Relaxed structures: P4/mcc TaTe4(100) on P4/mcc NbTe4(100)

1 cell of TaTe4(100) on 1 of NbTe4(100), with [010] along [010]; the film is strained by +0.4% and +0.0% in the plane and +0.2% along its normal. The learned potential PET-MAD placed the film on the substrate, for up to three pairs of terminations. DFT then relaxed up to 6 Å on each side of the interface, with the rest of the substrate held and the rest of the film rigid, and the same atoms of each slab alone.

The interface (4 Nb, 4 Ta and 32 Te atoms), relaxed in r2SCAN+rVV10:
40
Lattice="6.5496 0 0 0 6.8945 0 0 0 38.4" pbc="T T F"
Te 0.634 3.455 7.308
Te 5.909 6.892 7.308
Te 2.062 -0.001 8.391
Te 4.484 3.453 8.39
Nb 6.549 1.731 9.518
Nb 6.548 5.178 9.521
Te 4.402 0.003 10.387
Te 2.148 3.452 10.383
Te 1.03 0.003 11.627
Te 5.516 3.447 11.627
Te 0.92 3.442 13.803
Te 5.636 6.889 13.806
Te 4.425 3.441 15.034
Te 2.138 6.888 15.032
Nb 0.006 1.717 15.947
Nb 0.005 5.163 15.947
Te 2.118 3.442 16.887
Te 4.441 6.889 16.888
Te 5.623 3.44 18.074
Te 0.94 6.888 18.073
Te 0.939 3.434 20.378
Te 5.629 6.881 20.378
Te 4.455 3.434 21.574
Te 2.116 6.881 21.573
Ta 0.01 1.709 22.503
Ta 0.01 5.158 22.504
Te 2.125 3.433 23.421
Te 4.444 6.881 23.421
Te 5.647 3.434 24.639
Te 0.924 6.881 24.639
Te 1.035 3.436 26.884
Te 5.534 6.883 26.882
Te 4.412 3.438 28.106
Te 2.159 6.888 28.11
Ta 0.009 1.717 28.983
Ta 0.01 5.165 28.981
Te 2.095 3.437 30.073
Te 4.474 6.885 30.077
Te 5.933 3.437 31.184
Te 0.638 6.883 31.182

The strained slab of P4/mcc TaTe4(100) alone (4 Ta and 16 Te atoms), relaxed in r2SCAN+rVV10:
20
Lattice="6.5496 0 0 0 6.8945 0 0 0 24" pbc="T T F"
Te 0.644 3.441 6.556
Te 5.941 6.888 6.555
Te 4.473 3.44 7.7
Te 2.112 6.887 7.7
Ta 0.018 1.717 8.755
Ta 0.018 5.164 8.755
Te 2.164 3.441 9.662
Te 4.421 6.888 9.662
Te 5.602 3.44 10.868
Te 0.982 6.887 10.869
Te 1.041 3.436 13.047
Te 5.54 6.883 13.044
Te 4.417 3.438 14.268
Te 2.165 6.888 14.272
Ta 0.014 1.717 15.145
Ta 0.016 5.165 15.143
Te 2.1 3.437 16.235
Te 4.48 6.885 16.239
Te 5.938 3.437 17.347
Te 0.643 6.883 17.344
